Relaxed structures from a DFT study of the reaction SiH4(g) → SiH3* + H* (dissociative adsorption) at the two atoms of one dimer (bare Si and bare Si) on clean Si(001)-2×1, strained by −1.5% in its plane

They can include metastable forms and reference structures, such as a clean host or a free molecule. Learned potentials proposed many of the starting structures, and made any amorphous part.

A slab (H36Si113), relaxed in r2SCAN+rVV10 with the first 64 atoms held:
149
Lattice="15.1441 0 0 0 15.1441 0 0 0 25" pbc="T T F"
H 1.893 0.771 6
H 5.679 0.771 6
H 9.465 0.771 6
H 13.251 0.771 6
H 1.893 3.015 6
H 5.679 3.015 6
H 9.465 3.015 6
H 13.251 3.015 6
H 1.893 4.557 6
H 5.679 4.557 6
H 9.465 4.557 6
H 13.251 4.557 6
H 1.893 6.801 6
H 5.679 6.801 6
H 9.465 6.801 6
H 13.251 6.801 6
H 1.893 8.343 6
H 5.679 8.343 6
H 9.465 8.343 6
H 13.251 8.343 6
H 1.893 10.587 6
H 5.679 10.587 6
H 9.465 10.587 6
H 13.251 10.587 6
H 1.893 12.129 6
H 5.679 12.129 6
H 9.465 12.129 6
H 13.251 12.129 6
H 1.893 14.373 6
H 5.679 14.373 6
H 9.465 14.373 6
H 13.251 14.373 6
Si 1.893 1.893 6.98
Si 5.679 1.893 6.98
Si 9.465 1.893 6.98
Si 13.251 1.893 6.98
Si 1.893 5.679 6.98
Si 5.679 5.679 6.98
Si 9.465 5.679 6.98
Si 13.251 5.679 6.98
Si 1.893 9.465 6.98
Si 5.679 9.465 6.98
Si 9.465 9.465 6.98
Si 13.251 9.465 6.98
Si 1.893 13.251 6.98
Si 5.679 13.251 6.98
Si 9.465 13.251 6.98
Si 13.251 13.251 6.98
Si 0 1.893 8.354
Si 3.786 1.893 8.354
Si 7.572 1.893 8.354
Si 11.358 1.893 8.354
Si 0 5.679 8.354
Si 3.786 5.679 8.354
Si 7.572 5.679 8.354
Si 11.358 5.679 8.354
Si 0 9.465 8.354
Si 3.786 9.465 8.354
Si 7.572 9.465 8.354
Si 11.358 9.465 8.354
Si 0 13.251 8.354
Si 3.786 13.251 8.354
Si 7.572 13.251 8.354
Si 11.358 13.251 8.354
Si 3.85 0 9.725
Si 11.42 0.001 9.728
Si 15.124 0.001 9.728
Si 3.803 3.786 9.725
Si 7.507 3.786 9.721
Si 11.376 3.786 9.724
Si 15.079 3.786 9.725
Si 3.85 7.572 9.725
Si 7.556 7.575 9.722
Si 11.42 7.571 9.728
Si 15.125 7.571 9.728
Si 3.805 11.358 9.726
Si 7.511 11.358 9.727
Si 11.375 11.358 9.726
Si 15.079 11.358 9.726
Si 7.556 15.142 9.722
Si 1.92 0.001 11.003
Si 9.489 0 11.004
Si 1.865 3.786 11
Si 9.435 3.786 10.994
Si 1.921 7.57 11.003
Si 9.489 7.573 11.004
Si 1.865 11.358 11.001
Si 9.44 11.358 11.006
Si 13.278 0.004 11.199
Si 5.65 3.786 11.19
Si 13.222 3.786 11.194
Si 5.711 7.576 11.188
Si 13.278 7.568 11.199
Si 5.652 11.358 11.195
Si 13.221 11.358 11.195
Si 5.711 15.14 11.188
Si 1.896 1.895 12.349
Si 9.461 1.895 12.338
Si 1.896 5.676 12.349
Si 9.462 5.677 12.337
Si 1.893 9.465 12.347
Si 1.894 13.251 12.347
Si 9.468 9.465 12.352
Si 9.468 13.252 12.351
Si 5.693 1.888 12.601
Si 13.246 1.899 12.62
Si 5.693 5.684 12.602
Si 13.246 5.673 12.621
Si 5.684 9.465 12.613
Si 13.249 9.465 12.615
Si 5.684 13.251 12.614
Si 13.25 13.251 12.616
Si 3.707 1.772 13.876
Si 11.235 1.799 13.869
Si 0.1 2.006 13.893
Si 7.673 2.018 13.886
Si 0.1 5.563 13.893
Si 7.674 5.554 13.885
Si 3.707 5.804 13.878
Si 11.234 5.774 13.868
Si 3.693 9.356 13.888
Si 11.263 9.351 13.898
Si 0.096 9.577 13.89
Si 7.672 9.574 13.895
Si 0.096 13.136 13.89
Si 7.673 13.142 13.894
Si 3.693 13.364 13.888
Si 11.263 13.367 13.897
Si 8.561 0.01 14.621
Si 2.848 3.788 14.608
Si 0.99 7.572 14.626
Si 8.561 7.561 14.621
Si 2.798 11.36 14.627
Si 10.371 11.359 14.635
Si 0.99 15.142 14.626
Si 10.414 3.787 14.788
Si 3.205 0.002 15.383
Si 10.775 0.019 15.374
Si 0.643 3.785 15.377
Si 8.106 3.786 15.424
Si 3.205 7.574 15.383
Si 10.775 7.553 15.374
Si 0.584 11.357 15.39
Si 8.156 11.358 15.39
H 13.062 2.541 16.431
H 13.062 5.032 16.428
H 10.996 3.787 16.497
Si 12.484 3.787 16.963
H 12.377 3.789 18.439

A slab (H36Si113), relaxed in r2SCAN+rVV10 with the first 64 atoms held:
149
Lattice="15.1441 0 0 0 15.1441 0 0 0 25" pbc="T T F"
H 1.893 0.771 6
H 5.679 0.771 6
H 9.465 0.771 6
H 13.251 0.771 6
H 1.893 3.015 6
H 5.679 3.015 6
H 9.465 3.015 6
H 13.251 3.015 6
H 1.893 4.557 6
H 5.679 4.557 6
H 9.465 4.557 6
H 13.251 4.557 6
H 1.893 6.801 6
H 5.679 6.801 6
H 9.465 6.801 6
H 13.251 6.801 6
H 1.893 8.343 6
H 5.679 8.343 6
H 9.465 8.343 6
H 13.251 8.343 6
H 1.893 10.587 6
H 5.679 10.587 6
H 9.465 10.587 6
H 13.251 10.587 6
H 1.893 12.129 6
H 5.679 12.129 6
H 9.465 12.129 6
H 13.251 12.129 6
H 1.893 14.373 6
H 5.679 14.373 6
H 9.465 14.373 6
H 13.251 14.373 6
Si 1.893 1.893 6.98
Si 5.679 1.893 6.98
Si 9.465 1.893 6.98
Si 13.251 1.893 6.98
Si 1.893 5.679 6.98
Si 5.679 5.679 6.98
Si 9.465 5.679 6.98
Si 13.251 5.679 6.98
Si 1.893 9.465 6.98
Si 5.679 9.465 6.98
Si 9.465 9.465 6.98
Si 13.251 9.465 6.98
Si 1.893 13.251 6.98
Si 5.679 13.251 6.98
Si 9.465 13.251 6.98
Si 13.251 13.251 6.98
Si 0 1.893 8.354
Si 3.786 1.893 8.354
Si 7.572 1.893 8.354
Si 11.358 1.893 8.354
Si 0 5.679 8.354
Si 3.786 5.679 8.354
Si 7.572 5.679 8.354
Si 11.358 5.679 8.354
Si 0 9.465 8.354
Si 3.786 9.465 8.354
Si 7.572 9.465 8.354
Si 11.358 9.465 8.354
Si 0 13.251 8.354
Si 3.786 13.251 8.354
Si 7.572 13.251 8.354
Si 11.358 13.251 8.354
Si 3.851 0 9.726
Si 7.554 0 9.726
Si 11.419 0 9.727
Si 15.126 0 9.725
Si 3.804 3.786 9.727
Si 7.51 3.787 9.728
Si 11.372 3.785 9.726
Si 15.079 3.786 9.725
Si 3.85 7.572 9.726
Si 7.555 7.572 9.725
Si 11.423 7.572 9.722
Si 15.128 7.572 9.724
Si 3.805 11.358 9.727
Si 7.511 11.358 9.727
Si 11.376 11.36 9.723
Si 15.081 11.358 9.725
Si 1.921 0 11.001
Si 9.49 0.001 11.005
Si 1.863 3.786 11.001
Si 9.438 3.789 11.008
Si 1.921 7.573 11.002
Si 9.495 7.572 10.996
Si 1.866 11.356 11.003
Si 9.442 11.36 11.002
Si 5.709 0 11.195
Si 13.279 0.001 11.193
Si 5.65 3.787 11.196
Si 13.219 3.785 11.192
Si 5.708 7.571 11.193
Si 13.281 7.572 11.19
Si 5.651 11.356 11.196
Si 13.221 11.36 11.191
Si 1.889 1.893 12.347
Si 1.886 5.679 12.347
Si 9.464 5.684 12.347
Si 9.471 9.466 12.336
Si 1.892 13.251 12.346
Si 9.461 1.894 12.351
Si 1.89 9.464 12.351
Si 9.463 13.252 12.351
Si 5.679 1.893 12.615
Si 13.246 1.893 12.612
Si 5.681 5.681 12.616
Si 13.241 5.679 12.608
Si 5.683 9.461 12.616
Si 13.245 9.466 12.605
Si 5.68 13.25 12.616
Si 13.248 13.252 12.612
Si 3.687 1.777 13.889
Si 11.257 1.786 13.893
Si 0.092 2.003 13.889
Si 7.666 2.007 13.897
Si 0.085 5.562 13.887
Si 7.681 5.579 13.877
Si 3.685 5.788 13.886
Si 11.257 5.807 13.891
Si 11.26 9.342 13.884
Si 3.69 9.35 13.892
Si 0.087 9.576 13.888
Si 7.692 9.564 13.861
Si 0.095 13.137 13.888
Si 7.668 13.136 13.897
Si 3.688 13.363 13.889
Si 11.26 13.366 13.893
Si 8.56 0 14.634
Si 2.793 3.782 14.626
Si 10.37 3.799 14.622
Si 0.968 7.568 14.626
Si 2.795 11.357 14.627
Si 10.377 11.352 14.618
Si 0.985 15.142 14.629
Si 8.508 7.574 14.765
Si 10.775 0.003 15.389
Si 0.579 3.784 15.387
Si 8.156 3.8 15.378
Si 3.182 7.567 15.38
Si 10.809 7.578 15.421
Si 8.163 11.34 15.37
Si 0.581 11.356 15.386
Si 3.2 15.142 15.389
H 7.805 7.51 16.453
H 5.896 8.993 16.7
Si 6.738 8.031 17.435
H 6.008 6.817 17.851
H 7.504 8.652 18.534

A slab (H36Si113), relaxed in r2SCAN+rVV10 with the first 64 atoms held:
149
Lattice="15.1441 0 0 0 15.1441 0 0 0 25" pbc="T T F"
H 1.893 0.771 6
H 5.679 0.771 6
H 9.465 0.771 6
H 13.251 0.771 6
H 1.893 3.015 6
H 5.679 3.015 6
H 9.465 3.015 6
H 13.251 3.015 6
H 1.893 4.557 6
H 5.679 4.557 6
H 9.465 4.557 6
H 13.251 4.557 6
H 1.893 6.801 6
H 5.679 6.801 6
H 9.465 6.801 6
H 13.251 6.801 6
H 1.893 8.343 6
H 5.679 8.343 6
H 9.465 8.343 6
H 13.251 8.343 6
H 1.893 10.587 6
H 5.679 10.587 6
H 9.465 10.587 6
H 13.251 10.587 6
H 1.893 12.129 6
H 5.679 12.129 6
H 9.465 12.129 6
H 13.251 12.129 6
H 1.893 14.373 6
H 5.679 14.373 6
H 9.465 14.373 6
H 13.251 14.373 6
Si 1.893 1.893 6.98
Si 5.679 1.893 6.98
Si 9.465 1.893 6.98
Si 13.251 1.893 6.98
Si 1.893 5.679 6.98
Si 5.679 5.679 6.98
Si 9.465 5.679 6.98
Si 13.251 5.679 6.98
Si 1.893 9.465 6.98
Si 5.679 9.465 6.98
Si 9.465 9.465 6.98
Si 13.251 9.465 6.98
Si 1.893 13.251 6.98
Si 5.679 13.251 6.98
Si 9.465 13.251 6.98
Si 13.251 13.251 6.98
Si 0 1.893 8.354
Si 3.786 1.893 8.354
Si 7.572 1.893 8.354
Si 11.358 1.893 8.354
Si 0 5.679 8.354
Si 3.786 5.679 8.354
Si 7.572 5.679 8.354
Si 11.358 5.679 8.354
Si 0 9.465 8.354
Si 3.786 9.465 8.354
Si 7.572 9.465 8.354
Si 11.358 9.465 8.354
Si 0 13.251 8.354
Si 3.786 13.251 8.354
Si 7.572 13.251 8.354
Si 11.358 13.251 8.354
Si 3.851 0 9.725
Si 7.555 -0.001 9.724
Si 11.42 0 9.727
Si 15.125 0 9.727
Si 3.804 3.786 9.725
Si 7.509 3.786 9.723
Si 11.376 3.786 9.725
Si 15.079 3.786 9.725
Si 3.851 7.572 9.725
Si 7.555 7.573 9.724
Si 11.419 7.572 9.727
Si 15.125 7.572 9.726
Si 3.805 11.358 9.725
Si 7.512 11.358 9.727
Si 11.376 11.358 9.726
Si 15.079 11.358 9.726
Si 1.921 0.001 11
Si 9.489 0 11.004
Si 1.865 3.786 10.999
Si 9.437 3.786 10.998
Si 1.921 7.572 11
Si 9.489 7.573 11.004
Si 1.866 11.358 10.999
Si 9.44 11.358 11.006
Si 5.71 0.001 11.193
Si 13.279 0 11.196
Si 5.651 3.786 11.192
Si 13.222 3.786 11.194
Si 5.71 7.571 11.193
Si 13.279 7.572 11.195
Si 5.652 11.358 11.193
Si 13.221 11.358 11.196
Si 1.896 1.894 12.346
Si 9.463 1.893 12.341
Si 1.896 5.678 12.345
Si 9.462 5.679 12.339
Si 1.897 9.465 12.345
Si 1.897 13.251 12.344
Si 9.467 9.465 12.352
Si 9.467 13.252 12.351
Si 5.687 1.895 12.611
Si 13.248 1.894 12.615
Si 5.687 5.677 12.612
Si 13.248 5.678 12.615
Si 5.683 9.465 12.611
Si 13.251 9.465 12.616
Si 5.683 13.252 12.612
Si 13.251 13.251 12.616
Si 3.695 1.783 13.887
Si 11.244 1.785 13.868
Si 0.097 2.006 13.886
Si 7.676 2.016 13.891
Si 0.098 5.564 13.886
Si 7.676 5.554 13.89
Si 3.694 5.791 13.887
Si 11.242 5.788 13.866
Si 3.693 9.353 13.888
Si 11.263 9.351 13.897
Si 0.101 9.578 13.887
Si 7.67 9.575 13.894
Si 0.101 13.136 13.887
Si 7.671 13.14 13.893
Si 3.693 13.365 13.888
Si 11.263 13.366 13.896
Si 0.993 0 14.624
Si 8.558 0.007 14.625
Si 2.803 3.787 14.632
Si 0.993 7.57 14.623
Si 8.556 7.564 14.626
Si 2.805 11.359 14.63
Si 10.369 11.358 14.633
Si 10.444 3.787 14.766
Si 3.207 0.002 15.384
Si 10.772 0.012 15.379
Si 0.583 3.785 15.387
Si 8.142 3.786 15.416
Si 3.207 7.571 15.384
Si 10.772 7.559 15.379
Si 0.588 11.357 15.387
Si 8.154 11.358 15.389
H 11.4 3.799 16.297
Si 10.951 3.784 17.781
H 10.191 2.539 17.987
H 10.169 5.011 18.006
H 12.249 3.789 18.493
